Relaxed structures from a DFT study of an O vacancy near the interface of HfO2 on Si(001)

They can include metastable forms and reference structures, such as a clean host or a free molecule. Learned potentials proposed many of the starting structures, and made any amorphous part.

A periodic cell (H8Hf78O179Si208, charge +2), relaxed in HSE06:
473
Lattice="10.8885 10.8885 0 -10.8885 10.8885 0 -0.3885 -0.5417 31.6355" pbc="T T T"
O 1.315 9.358 0.185
O 1.103 15.004 0.205
O 1.305 20.263 0.17
O 1.197 4.195 0.255
Si -3.279 8.388 0.354
Si 7.672 8.413 0.431
Si 0.153 10.491 0.429
Si -5.566 10.706 0.388
Si 5.377 10.705 0.448
Si 0.143 21.396 0.413
Si 2.356 13.979 0.496
Si 2.36 3.076 0.582
Si -0.073 16.07 0.612
Si -0.04 5.205 0.658
Si 2.374 8.227 0.717
Si 5.815 15.875 0.726
Si 2.366 19.133 0.692
Si -3.46 14.063 0.752
Si 7.425 14.083 0.755
Si -5.034 15.864 0.753
Si 1.199 1.329 1.71
Si -1.592 9.484 1.679
Si 9.33 9.511 1.732
Si 1.23 12.217 1.677
Si -4.387 12.213 1.819
Si -1.596 4.036 1.933
Si 3.958 4.119 1.916
Si -4.205 6.809 1.888
Si 6.698 6.814 1.908
Si -6.985 9.52 1.876
Si 3.925 9.505 1.885
Si 6.522 12.236 1.855
Si -1.606 14.924 1.925
Si 3.936 14.999 1.887
Si 1.106 17.631 1.931
Si 1.115 6.756 1.982
Si -2.9 10.872 3.101
Si 8 10.89 3.135
Si -0.169 13.504 3.14
Si -0.187 2.617 3.172
Si -5.62 8.14 3.22
Si 5.272 8.13 3.241
Si -0.289 8.165 3.203
Si -8.353 10.92 3.187
Si 2.546 10.918 3.176
Si 2.561 16.336 3.247
Si -0.265 19.041 3.204
Si -2.851 5.487 3.292
Si 2.573 5.452 3.276
Si -5.686 13.553 3.269
Si 5.184 13.563 3.266
Si -2.849 16.367 3.304
Si 1.182 4.025 4.536
Si -4.239 9.523 4.524
Si 1.141 9.535 4.507
Si 6.655 9.523 4.534
Si -1.551 12.199 4.524
Si 1.18 14.914 4.523
Si 1.149 20.413 4.519
Si 3.9 6.811 4.628
Si -7.025 12.219 4.629
Si 3.862 12.218 4.628
Si 9.337 12.203 4.563
Si -4.273 14.952 4.566
Si 6.605 14.964 4.555
Si 3.891 17.7 4.602
Si -1.523 6.815 4.659
Si -1.513 17.699 4.66
Si -0.143 5.408 5.929
Si 5.258 5.415 5.95
Si -2.92 8.178 5.946
Si 2.501 8.179 5.914
Si 7.975 8.174 5.949
Si -5.609 10.854 5.917
Si -0.205 10.86 5.914
Si 5.278 10.855 5.918
Si 10.689 10.851 5.927
Si -2.896 13.58 5.9
Si 7.978 13.592 5.905
Si -0.138 16.291 5.928
Si 5.25 16.312 5.938
Si 2.509 19.06 5.917
Si 2.512 2.704 5.959
Si 2.509 13.594 5.951
Si 1.152 1.331 7.287
Si -1.537 4.058 7.261
Si 3.891 4.059 7.313
Si -4.275 6.798 7.281
Si 1.192 6.782 7.302
Si 6.622 6.795 7.284
Si -6.988 9.503 7.268
Si -1.549 9.512 7.307
Si 3.896 9.507 7.266
Si 9.341 9.506 7.316
Si -4.257 12.223 7.282
Si 1.147 12.226 7.28
Si 6.626 12.226 7.285
Si -1.531 14.941 7.26
Si 3.888 14.951 7.304
Si 1.195 17.665 7.302
Si -0.194 2.703 8.641
Si -2.891 5.433 8.607
Si -5.646 8.137 8.641
Si 5.241 8.138 8.636
Si -8.349 10.865 8.617
Si 2.536 10.87 8.612
Si -0.19 13.592 8.643
Si -2.884 16.317 8.608
Si 2.546 5.427 8.683
Si -0.19 8.136 8.655
Si -2.909 10.868 8.671
Si 7.977 10.868 8.67
Si -5.621 13.577 8.654
Si 5.26 13.58 8.652
Si 2.547 16.312 8.684
Si -0.187 19.018 8.659
Si -1.54 1.353 10.009
Si 1.167 4.046 10.021
Si -4.244 4.084 9.967
Si -6.965 6.777 10.034
Si -1.547 6.76 10.01
Si 3.925 6.781 10.032
Si -9.687 9.501 9.983
Si -4.297 9.493 10.01
Si 1.201 9.506 9.979
Si 6.589 9.493 10.008
Si -7.01 12.21 9.998
Si -1.536 12.243 10.009
Si 3.873 12.213 9.998
Si 1.168 14.935 10.026
Si -4.239 14.972 9.968
Si -1.543 17.643 10.014
Si -0.145 -0.009 11.331
Si -2.887 2.752 11.34
Si -2.953 8.091 11.349
Si 7.934 8.09 11.347
Si -0.141 10.882 11.332
Si -2.879 13.642 11.34
Si 2.53 2.676 11.38
Si -5.596 5.395 11.374
Si -0.179 5.412 11.392
Si 5.296 5.397 11.37
Si -8.336 8.15 11.362
Si 2.551 8.156 11.358
Si -5.67 10.854 11.371
Si 5.215 10.854 11.37
Si 2.53 13.564 11.386
Si -0.176 16.299 11.4
Si -1.543 9.491 12.575
Si 9.342 9.489 12.577
Si -4.313 12.315 12.613
Si 6.568 12.313 12.619
Si 3.927 4.027 12.706
Si 1.234 6.766 12.709
Si 3.925 14.913 12.715
Si 1.236 17.653 12.719
Si 1.183 1.323 12.778
Si -1.535 4.06 12.78
Si -4.271 6.729 12.792
Si 6.619 6.729 12.794
Si -7.014 9.485 12.778
Si 3.875 9.487 12.78
Si 1.184 12.212 12.786
Si -1.531 14.949 12.789
Si -2.906 10.931 13.797
Si 7.975 10.927 13.802
Si -0.205 8.144 13.94
Si -0.206 19.034 13.945
Si 2.636 5.405 14.078
Si -5.674 8.083 14.129
Si 5.212 8.081 14.13
Si -5.624 13.582 14.114
Si 5.255 13.576 14.128
Si 2.637 16.29 14.093
Si -0.138 2.725 14.154
Si -2.9 5.37 14.192
Si -8.355 10.859 14.177
Si 2.535 10.859 14.186
Si -0.134 13.613 14.165
Si -2.898 16.261 14.199
Si -4.214 9.592 15.139
Si 6.667 9.589 15.148
Si -1.655 1.318 15.287
Si -1.654 12.206 15.292
Si -1.425 6.766 15.392
Si -9.779 9.421 15.41
Si 1.115 9.412 15.408
Si -1.42 17.655 15.4
Si 1.3 4.089 15.498
Si -6.929 12.189 15.538
Si 1.301 14.975 15.521
Si -4.304 4.021 15.585
Si -6.969 6.718 15.62
Si 3.917 6.71 15.615
Si 3.951 12.185 15.567
Si -4.304 14.909 15.587
Si -2.775 8.348 16.419
Si 8.115 8.347 16.422
Si -0.559 10.597 16.545
Si 1.983 7.612 16.635
Si 10.322 10.605 16.554
Si 1.98 18.508 16.632
Si 0.329 5.862 16.698
Si -5.342 10.873 16.732
Si 0.332 16.754 16.715
Si 5.545 10.865 16.753
Si -3.22 13.176 16.765
Si 7.667 13.174 16.76
Si 2.906 2.955 16.865
Si 2.91 13.853 16.903
Si 5.129 5.187 17.095
Si 5.14 16.088 17.094
O -1.706 9.485 17.197
O 9.171 9.496 17.201
O 7 7.644 17.332
O -3.898 7.663 17.333
O -4.263 11.995 17.311
O 6.627 11.993 17.316
O 4.018 4.006 17.552
O 4.031 14.908 17.57
O -0.297 0.422 18.024
H -2.528 2.832 17.952
H 2.192 8.046 18.036
O -5.887 9.898 17.959
O 5.007 9.89 17.987
O -0.271 11.293 18.017
H -2.524 13.722 17.956
H 2.177 18.95 18.03
O 2.326 2.285 18.236
O -0.042 5.416 18.209
O -0.013 16.311 18.233
O 2.37 13.228 18.323
O 5.717 5.747 18.526
O -5.154 5.751 18.525
Hf -4.915 7.996 19.021
Hf 5.975 7.984 19.011
Hf -1.632 10.204 19.296
Hf 9.218 10.241 19.298
O -3.157 8.969 19.417
O 7.706 8.984 19.417
Hf 1.008 1.406 19.45
O -9.211 10.308 19.546
Hf 1.002 12.27 19.462
O -6.991 7.889 19.572
O 3.921 7.878 19.617
O 1.685 10.29 19.569
Hf -7.212 9.992 19.69
Hf 3.688 9.991 19.733
O -0.292 2.852 19.807
O -0.297 13.718 19.815
Hf -0.783 4.86 19.948
O -2.326 6.144 19.853
O -2.773 11.763 19.869
O 8.074 11.788 19.899
O -2.281 17.032 19.877
O -6.522 11.935 19.96
O 4.311 11.95 19.96
O -4.878 13.91 19.996
Hf -0.741 15.744 19.981
O 5.935 13.894 20.084
Hf 3.9 14.05 20.217
O -0.765 8.733 20.338
Hf -6.874 14.041 20.276
O -0.791 19.657 20.316
Hf -4.082 4.948 20.44
Hf -4.037 15.831 20.44
O 2.555 4.559 20.54
O 2.452 15.449 20.504
O -2.399 3.771 20.627
O -5.393 9.691 20.602
O -4.38 7.119 20.739
O 6.521 7.104 20.718
O 5.483 9.741 20.664
Hf -4.605 11.708 20.747
O -2.355 14.665 20.665
O -0.396 0.393 20.772
O -0.393 11.256 20.774
Hf 6.231 11.795 20.79
O 4.871 5.025 21.132
Hf -2.509 7.823 21.143
O -8.737 12.891 21.06
O 2.063 12.851 21.109
O 4.788 15.95 21.058
Hf 3.304 17.502 21.119
Hf -2.519 18.738 21.149
Hf 3.398 6.607 21.183
Hf -1.685 2.014 21.369
Hf -1.66 12.89 21.369
O 0.362 5.3 21.51
Hf -10.033 9.592 21.467
Hf 0.873 9.588 21.498
O 1.568 7.645 21.628
O -7.93 10.065 21.622
O 0.34 16.147 21.603
O 1.499 18.539 21.575
O 2.952 10.079 21.666
O -3.273 9.914 21.898
O 7.608 9.924 21.902
O -3.589 12.812 22.14
O 7.308 12.832 22.205
Hf 1.641 3.826 22.262
O -6.475 7.636 22.319
O -6.648 13.67 22.305
O 3.955 13.816 22.279
Hf 1.661 14.691 22.327
O -1.725 6.357 22.416
O 4.45 7.671 22.376
O -1.727 17.29 22.433
O -0.223 2.847 22.542
O -4.005 4.934 22.496
O -3.945 15.833 22.514
O -5.61 11.275 22.65
O -0.226 13.691 22.603
Hf -5.188 9.067 22.731
O 5.206 11.404 22.667
Hf -7.669 11.746 22.732
Hf 5.696 9.148 22.775
Hf 3.138 11.766 22.784
O -0.642 8.751 22.907
O 2.986 16.365 22.942
O -0.677 19.653 22.876
O 3.139 5.349 22.994
Hf 0.189 6.772 22.999
Hf 0.176 17.671 23.022
O -3.451 7.96 23.218
O 7.413 7.984 23.239
O -9.779 10.664 23.249
Hf 4.975 15.472 23.207
O 1.083 10.718 23.251
Hf -5.769 15.343 23.287
O -1.674 11.645 23.392
O 9.268 11.663 23.368
O 2.065 2.281 23.64
Hf -2.255 9.734 23.717
Hf 8.633 9.785 23.689
O 1.994 13.166 23.79
Hf 0.234 1.496 24.046
O 0.9 5.041 24.032
Hf -3.042 6.009 23.996
Hf -4.138 12.3 23.999
Hf -3.025 16.943 23.999
Hf 6.721 12.374 24.086
Hf 0.162 12.393 24.155
O 0.848 15.932 24.156
O 1.717 7.668 24.385
O 6.664 10.358 24.419
O 5.865 14.124 24.433
O 1.634 18.641 24.365
O -5.125 6 24.515
O -4.185 10.318 24.469
O -7.57 10.636 24.478
O 3.317 10.587 24.518
O 5.743 5.964 24.558
O -4.536 14.168 24.557
O -5.905 8.593 24.741
O -0.928 6.652 24.836
O 4.987 8.561 24.811
O -0.93 17.589 24.875
Hf 2.674 5.902 24.957
Hf 2.59 16.913 24.989
O 3.665 15.199 25.053
O -2.217 15.336 25.075
O 3.785 4.146 25.193
O -2.361 4.417 25.188
Hf 1.731 9.508 25.287
Hf -9.224 9.614 25.256
O 0.245 2.869 25.505
O -5.8 12.265 25.496
O 5.141 12.18 25.61
Hf -0.388 4.798 25.736
O -1.936 9.635 25.715
O 8.844 9.653 25.692
O -2.883 12.292 25.71
O 7.972 12.416 25.731
O -3.202 7.085 25.808
O 0.8 11.235 25.788
O -10.148 11.332 25.772
O 0.026 13.709 25.78
Hf 4.8 10.245 25.939
Hf -6.072 10.285 25.856
Hf -0.382 15.766 25.858
O -3.217 17.906 25.872
Hf 5.698 7.238 26.133
Hf -5.173 7.273 26.089
Hf 4.476 13.93 26.274
O 1.389 5.599 26.504
O -7.193 6.893 26.474
Hf -3.204 14.135 26.452
O 3.665 6.738 26.567
Hf -1.449 7.774 26.567
Hf -6.565 13.763 26.564
O 1.486 16.559 26.648
Hf -1.459 18.74 26.552
O 0.339 19.704 26.719
Hf -3.072 3.272 26.826
O 0.456 8.578 26.8
O 3.093 9.433 26.833
O -7.816 9.549 26.771
O -4.902 4.194 26.909
O -4.668 9.203 27.06
O 6.273 9.183 27.069
O -4.942 15.016 27.077
Hf 0.434 1.83 27.322
O -1.107 3.402 27.312
Hf -2.789 10.786 27.318
Hf 8.001 10.767 27.301
O 2.669 13.514 27.286
O 2.424 2.72 27.408
Hf 0.727 12.553 27.373
O -1.019 5.991 27.492
O -1.676 14.727 27.607
O -0.831 17.076 27.584
O -1.078 0.507 27.85
O -6.382 11.322 27.886
O -0.973 11.405 27.881
Hf 2.126 6.708 28.046
O 4.534 11.169 27.982
O 7.099 12.588 27.999
O -3.788 12.669 27.978
O -4.717 6.747 28.108
O 6.173 6.682 28.165
O -1.915 8.941 28.204
O 8.879 8.926 28.223
Hf 2.521 17.663 28.169
O -9.462 11.143 28.534
O 1.522 11.064 28.603
O 3.814 16.177 28.595
O -3.027 4.301 28.748
Hf -0.072 20.642 28.71
O 3.474 5.353 28.82
Hf -0.033 9.708 28.75
Hf -7.773 10.007 28.777
O 4.797 13.85 28.849
O -6.277 13.86 28.827
O 0.625 13.996 28.802
Hf -4.984 4.899 28.905
Hf 3.233 9.867 28.89
Hf -5.505 15.88 28.889
Hf -0.906 4.626 29.028
O -9.244 8.533 28.989
Hf -0.481 15.684 29.024
O 0.405 2.951 29.123
O -6.617 8.362 29.102
O 1.679 8.453 29.069
Hf 2.676 14.523 29.082
Hf 2.301 3.598 29.246
O 1.081 5.381 29.159
Hf -4.602 8.493 29.167
Hf 6.505 8.484 29.205
O -3.949 10.464 29.152
O 6.983 10.464 29.21
O 4.522 8.447 29.301
Hf 5.673 12.047 29.301
Hf -5.19 12.084 29.253
O 1.439 16.323 29.302
O -3.433 7.387 30.452
O -0.657 10.264 30.536
O 10.207 10.279 30.529
O -3.296 18.293 30.549
O -6.46 10.809 30.558
O 4.436 10.851 30.664
O 2.707 13.349 30.683
O -5.512 4.906 30.807
O -8.194 13.273 30.766
O -5.392 15.741 30.805
O -1.151 15.977 30.836
O -1.149 5.127 30.929
H -3.663 13.229 30.882
H 7.25 13.201 30.908
H 2.629 7.004 31.197
H 2.644 17.941 31.167
O -4.858 9.001 31.526
O 6.127 9.037 31.603

A periodic cell (H8Hf78O179Si208, charge +1, net moment 1 μB), relaxed in HSE06:
473
Lattice="10.8885 10.8885 0 -10.8885 10.8885 0 -0.3885 -0.5417 31.6355" pbc="T T T"
O 1.35 9.357 0.178
O 1.336 20.238 0.169
O 1.193 4.14 0.295
O 1.207 15.039 0.302
Si -3.24 8.394 0.394
Si 7.645 8.391 0.393
Si 0.177 10.481 0.407
Si 5.373 10.712 0.449
Si 0.167 21.365 0.406
Si -5.493 10.736 0.455
Si 2.409 3.07 0.552
Si 2.413 13.956 0.566
Si -0.014 5.184 0.664
Si 2.401 8.221 0.709
Si -5.035 15.849 0.738
Si 5.835 15.857 0.742
Si -0.006 16.063 0.716
Si 2.4 19.114 0.703
Si -3.424 14.066 0.78
Si 7.445 14.07 0.764
Si 1.24 1.31 1.681
Si -1.547 9.479 1.699
Si 9.334 9.48 1.702
Si 1.242 12.198 1.693
Si -1.579 4.027 1.937
Si 3.985 4.097 1.929
Si -4.186 6.799 1.896
Si 6.707 6.794 1.897
Si -6.946 9.51 1.878
Si 3.939 9.499 1.894
Si -4.331 12.226 1.885
Si 6.541 12.224 1.864
Si 3.982 14.987 1.943
Si 1.147 6.743 1.977
Si -1.571 14.904 1.974
Si 1.154 17.643 1.992
Si -2.854 10.862 3.133
Si 8.023 10.867 3.124
Si -0.154 2.6 3.151
Si -5.599 8.126 3.233
Si 5.294 8.119 3.238
Si -0.253 8.151 3.209
Si -8.33 10.905 3.18
Si 2.559 10.902 3.19
Si -0.145 13.478 3.176
Si -0.257 19.045 3.216
Si 2.599 5.437 3.276
Si -2.834 5.474 3.299
Si -5.664 13.55 3.3
Si 5.223 13.544 3.3
Si 2.598 16.328 3.288
Si -2.834 16.364 3.312
Si 1.201 4.012 4.53
Si -4.214 9.51 4.532
Si 1.164 9.519 4.525
Si 6.675 9.512 4.533
Si 9.365 12.19 4.547
Si 1.203 14.902 4.543
Si 1.165 20.414 4.523
Si 3.92 6.801 4.628
Si -7.01 12.204 4.635
Si -1.52 12.181 4.563
Si 3.879 12.203 4.641
Si -4.255 14.954 4.584
Si 6.636 14.952 4.577
Si 3.923 17.695 4.63
Si -1.501 6.803 4.66
Si -1.5 17.695 4.668
Si -0.123 5.394 5.927
Si 2.525 8.165 5.923
Si -5.591 10.842 5.92
Si -0.178 10.841 5.94
Si 5.298 10.84 5.923
Si 10.707 10.849 5.93
Si -2.878 13.574 5.912
Si 8.011 13.575 5.908
Si -0.124 16.284 5.935
Si 2.523 19.057 5.923
Si 2.528 2.694 5.959
Si 5.274 5.413 5.961
Si -2.898 8.165 5.953
Si 7.99 8.169 5.956
Si 2.531 13.582 5.967
Si 5.277 16.302 5.957
Si 1.166 1.329 7.291
Si -1.514 4.048 7.264
Si 3.904 4.052 7.314
Si -4.251 6.791 7.292
Si 1.208 6.769 7.303
Si 6.636 6.793 7.293
Si -6.973 9.498 7.272
Si -1.533 9.497 7.32
Si 3.916 9.496 7.273
Si 9.357 9.504 7.317
Si -4.244 12.216 7.286
Si 1.169 12.215 7.296
Si 6.646 12.216 7.285
Si -1.515 14.936 7.269
Si 3.908 14.942 7.316
Si 1.21 17.66 7.305
Si -0.176 2.698 8.647
Si -2.87 5.422 8.611
Si -5.631 8.131 8.643
Si 5.256 8.132 8.646
Si -8.334 10.861 8.617
Si 2.556 10.859 8.62
Si -0.175 13.586 8.65
Si -2.871 16.312 8.613
Si 2.559 5.417 8.686
Si -0.173 8.121 8.661
Si -2.897 10.86 8.675
Si 7.992 10.862 8.675
Si -5.61 13.57 8.656
Si 5.281 13.57 8.656
Si 2.561 16.306 8.687
Si -0.173 19.014 8.66
Si -1.526 1.35 10.01
Si 1.18 4.042 10.027
Si -4.227 4.079 9.968
Si -1.532 6.75 10.016
Si -6.952 6.775 10.035
Si 3.934 6.774 10.035
Si -9.674 9.498 9.981
Si -4.287 9.488 10.013
Si 1.214 9.496 9.982
Si 6.602 9.49 10.013
Si -7 12.206 10
Si -1.527 12.237 10.011
Si 3.891 12.207 10.001
Si 1.182 14.931 10.028
Si -4.229 14.967 9.968
Si -1.531 17.641 10.015
Si -0.132 -0.012 11.329
Si -2.872 2.748 11.341
Si -2.943 8.084 11.348
Si 7.946 8.086 11.348
Si -0.132 10.874 11.33
Si -2.873 13.636 11.34
Si 2.542 2.671 11.383
Si -5.582 5.391 11.37
Si -0.167 5.405 11.399
Si 5.304 5.391 11.371
Si -8.327 8.149 11.36
Si 2.561 8.148 11.362
Si -5.663 10.848 11.373
Si 5.227 10.85 11.374
Si 2.543 13.559 11.384
Si -0.166 16.296 11.398
Si -1.536 9.487 12.573
Si 9.353 9.489 12.572
Si -4.31 12.312 12.613
Si 6.58 12.313 12.615
Si 3.934 4.024 12.708
Si 1.241 6.763 12.714
Si 3.937 14.912 12.708
Si 1.243 17.653 12.714
Si 1.192 1.32 12.78
Si -1.525 4.056 12.784
Si -4.263 6.725 12.791
Si 6.625 6.727 12.79
Si -7.008 9.483 12.78
Si 3.881 9.483 12.779
Si 1.193 12.207 12.779
Si -1.524 14.945 12.782
Si -2.905 10.925 13.792
Si 7.985 10.927 13.793
Si -0.202 8.142 13.942
Si -0.198 19.035 13.94
Si 2.642 5.402 14.08
Si -5.67 8.078 14.126
Si 5.219 8.079 14.126
Si -5.622 13.579 14.117
Si 5.268 13.579 14.12
Si 2.646 16.291 14.08
Si -0.129 2.72 14.156
Si -2.894 5.368 14.192
Si -8.35 10.857 14.181
Si 2.539 10.855 14.182
Si -0.128 13.608 14.154
Si -2.893 16.258 14.19
Si -4.217 9.592 15.136
Si 6.674 9.591 15.136
Si -1.65 1.315 15.282
Si -1.651 12.204 15.279
Si -1.426 6.767 15.392
Si -9.774 9.418 15.412
Si 1.114 9.414 15.409
Si -1.423 17.658 15.387
Si 1.302 4.09 15.502
Si -6.931 12.192 15.545
Si 3.96 12.19 15.547
Si 1.306 14.976 15.5
Si -4.299 4.022 15.585
Si -6.965 6.713 15.615
Si 3.919 6.714 15.611
Si -4.299 14.911 15.579
Si -2.784 8.345 16.417
Si 8.111 8.347 16.416
Si -0.571 10.593 16.54
Si 10.318 10.596 16.548
Si 1.981 7.61 16.63
Si 1.984 18.501 16.627
Si 0.326 5.864 16.699
Si -5.342 10.875 16.732
Si 5.55 10.873 16.735
Si 0.331 16.754 16.689
Si -3.213 13.177 16.752
Si 7.676 13.177 16.756
Si 2.907 2.964 16.875
Si 2.911 13.852 16.877
Si 5.138 5.197 17.083
Si 5.141 16.087 17.094
O -1.721 9.487 17.188
O 9.169 9.49 17.192
O -3.909 7.662 17.328
O 6.984 7.654 17.317
O -4.258 11.998 17.297
O 6.634 11.995 17.302
O 4.028 4.014 17.554
O 4.031 14.901 17.561
H -2.515 2.828 17.949
H -2.517 13.719 17.944
O -0.308 0.419 18.013
H 2.185 8.04 18.03
O -5.89 9.908 17.957
O 5.003 9.902 17.96
O -0.302 11.301 18.005
H 2.181 18.928 18.03
O -0.04 5.42 18.208
O -0.034 16.31 18.198
O 2.346 2.327 18.273
O 2.35 13.21 18.273
O -5.16 5.755 18.522
O 5.727 5.756 18.509
Hf -4.916 8 19.027
Hf 5.967 8.003 19.006
Hf -1.668 10.225 19.289
Hf 9.21 10.242 19.298
Hf 0.984 1.406 19.442
O -3.176 8.976 19.416
O 7.705 8.983 19.398
Hf 0.988 12.279 19.436
O -9.219 10.311 19.537
O 1.672 10.297 19.533
O -6.985 7.902 19.569
O 3.905 7.902 19.576
Hf -7.213 10.01 19.695
Hf 3.679 10.008 19.703
O -0.326 2.845 19.784
O -0.318 13.725 19.77
O -2.319 6.152 19.862
O -2.814 11.773 19.879
O 8.074 11.796 19.895
O -6.572 11.961 19.947
O 4.32 11.962 19.947
Hf -0.773 15.743 19.939
O -2.307 17.041 19.855
Hf -0.784 4.864 19.954
O -4.93 13.907 20.033
O 5.957 13.906 20.062
Hf -6.959 14.071 20.191
Hf 3.924 14.067 20.193
O -0.785 8.747 20.297
O -0.792 19.652 20.302
Hf -4.071 15.847 20.428
O 2.477 4.58 20.483
Hf -4.07 4.964 20.458
O 2.47 15.46 20.479
O -5.409 9.739 20.617
O 5.479 9.747 20.632
O -2.391 14.667 20.618
O -2.394 3.784 20.657
O -4.379 7.125 20.741
O 6.508 7.126 20.715
O -0.407 0.39 20.77
O -0.408 11.268 20.762
Hf -4.653 11.794 20.77
Hf 6.236 11.807 20.783
O 4.809 5.068 21.046
O 2.075 12.866 21.047
O 2.079 1.993 21.051
Hf 3.333 6.626 21.134
O 4.798 15.962 21.051
Hf 3.327 17.519 21.122
Hf -2.519 18.728 21.141
Hf -2.514 7.85 21.172
Hf -1.689 12.904 21.345
Hf -1.682 2.024 21.38
O 0.33 5.288 21.538
Hf -10.035 9.6 21.46
Hf 0.846 9.573 21.457
O 0.33 16.168 21.528
O 1.51 7.647 21.582
O -7.948 10.086 21.625
O 2.935 10.077 21.625
O 1.502 18.547 21.561
O -3.289 9.888 21.9
O 7.621 9.909 21.863
O -3.573 12.832 22.172
O 7.308 12.831 22.212
O -6.851 13.787 22.226
O 4.001 13.801 22.234
Hf 1.656 3.825 22.269
O -6.482 7.681 22.317
O 4.417 7.675 22.33
Hf 1.653 14.693 22.264
O -1.772 6.351 22.434
O -1.75 17.262 22.425
O -4.017 4.937 22.515
O -0.235 13.7 22.544
O -3.99 15.85 22.48
O -0.219 2.838 22.553
O -5.643 11.376 22.64
Hf -5.206 9.121 22.748
Hf 5.69 9.119 22.748
O 5.228 11.386 22.651
Hf -7.687 11.781 22.717
Hf 3.185 11.76 22.727
O -0.729 8.732 22.837
O 3.033 5.442 22.933
O 3.018 16.359 22.93
O -0.701 19.643 22.85
Hf 0.141 6.769 23.001
Hf 0.156 17.674 22.973
O 7.41 7.976 23.23
Hf -5.873 15.426 23.212
Hf 4.976 15.449 23.215
O -3.494 7.965 23.257
O 1.063 10.617 23.257
O -9.805 10.658 23.26
O -1.689 11.646 23.404
O 9.253 11.685 23.384
Hf 8.613 9.808 23.64
O 2.045 2.277 23.668
Hf -2.29 9.743 23.718
O 2.019 13.135 23.66
Hf -3.074 6.016 24.03
Hf 0.194 12.333 24.05
O 0.863 15.925 24.024
Hf -3.061 16.91 24.004
Hf 0.226 1.504 24.082
O 0.856 5.055 24.065
Hf -4.095 12.387 24.087
Hf 6.733 12.397 24.112
O 1.625 7.726 24.348
O 1.622 18.639 24.328
O -4.234 10.367 24.439
O 6.69 10.374 24.393
O -4.899 14.14 24.373
O 5.861 14.129 24.435
O -5.178 5.993 24.532
O 5.746 6.001 24.513
O 3.3 10.63 24.485
O -7.564 10.66 24.476
O -0.973 6.658 24.848
O -5.932 8.586 24.764
O 4.991 8.598 24.76
Hf 2.609 5.99 24.946
Hf 2.575 16.908 24.945
O -0.947 17.534 24.859
O 3.686 4.258 25.095
O 3.601 15.163 25.095
O -2.358 4.423 25.234
Hf -9.204 9.616 25.227
O -2.337 15.309 25.197
Hf 1.659 9.571 25.26
O 0.232 13.706 25.504
O 0.242 2.869 25.552
O -5.74 12.245 25.608
O 5.122 12.205 25.628
O -2.042 9.618 25.71
O 8.859 9.655 25.664
Hf -0.362 15.635 25.671
Hf -0.379 4.816 25.776
O -10.145 11.305 25.788
O 0.729 11.284 25.78
O -2.895 12.42 25.778
O 7.949 12.417 25.784
O -3.257 7.046 25.862
Hf -6.076 10.288 25.882
Hf 4.766 10.264 25.905
O -3.215 17.911 25.866
Hf -5.232 7.258 26.116
Hf 5.687 7.256 26.1
Hf -6.494 13.894 26.414
Hf 4.389 13.91 26.361
O -7.279 6.823 26.505
O 3.669 6.833 26.48
O 1.287 16.619 26.535
Hf -1.487 18.814 26.451
O 1.418 5.662 26.553
Hf -1.486 7.781 26.575
O 0.34 8.718 26.725
O 0.356 19.623 26.705
O -7.819 9.512 26.765
O 3.054 9.488 26.787
Hf -3.088 3.316 26.885
O -4.964 4.193 26.911
Hf -3.058 14.192 26.859
O -4.91 15.063 26.907
O 6.248 9.205 27.043
O -4.673 9.191 27.058
O 2.524 2.694 27.348
Hf -2.86 10.771 27.321
Hf 7.989 10.804 27.329
Hf 0.51 12.697 27.333
O 2.494 13.601 27.336
O -1.048 14.39 27.324
Hf 0.489 1.833 27.363
O -1.11 3.397 27.376
O -0.986 6.001 27.517
O -1.069 0.492 27.858
O -6.371 11.22 27.945
O -1.049 11.405 27.861
O 4.506 11.193 27.962
O -4.824 6.74 28.139
Hf 2.357 6.666 28.117
O 6.12 6.734 28.119
O -3.732 12.62 28.062
O 7.108 12.609 28.057
Hf 2.285 17.547 28.112
O -1.971 8.922 28.215
O 8.915 8.88 28.18
O 1.451 11.108 28.522
O -9.459 11.106 28.551
O -3.084 4.348 28.744
O 3.704 5.287 28.684
Hf -0.058 9.728 28.688
O -2.993 15.26 28.726
O 3.618 16.176 28.72
Hf -0.069 20.611 28.697
Hf -7.759 9.942 28.763
Hf 3.131 9.923 28.816
O -6.136 13.845 28.761
O 4.708 13.835 28.768
Hf -5.053 4.89 28.901
Hf -5.017 15.779 28.89
Hf -0.764 4.641 29.033
O -9.246 8.455 28.968
O 1.651 8.46 28.987
O 0.551 2.985 29.084
O 0.514 13.795 29.128
Hf -0.778 15.398 29.124
O 1.117 16.23 29.132
Hf 2.525 3.619 29.164
O 1.228 5.368 29.185
O 4.392 8.444 29.239
Hf -4.533 8.494 29.196
Hf 6.374 8.483 29.182
O -3.938 10.451 29.171
O 6.948 10.453 29.181
Hf 2.506 14.481 29.166
O -6.505 8.501 29.291
Hf -5.228 12.058 29.287
Hf 5.628 12.057 29.295
O -3.406 7.375 30.499
O 7.495 7.378 30.498
O -0.641 10.243 30.52
O 10.219 10.226 30.52
O -6.384 10.923 30.689
O 4.45 10.861 30.665
O -5.528 4.838 30.814
O -8.112 13.33 30.75
O 2.774 13.315 30.76
O -5.469 15.717 30.806
O -1.096 5.111 30.921
H -3.599 13.187 30.936
H 7.254 13.19 30.917
O -1.121 15.96 30.976
H 2.663 7.006 31.187
H 2.646 17.887 31.178
O -4.774 9.042 31.6
O 6.098 9.026 31.591
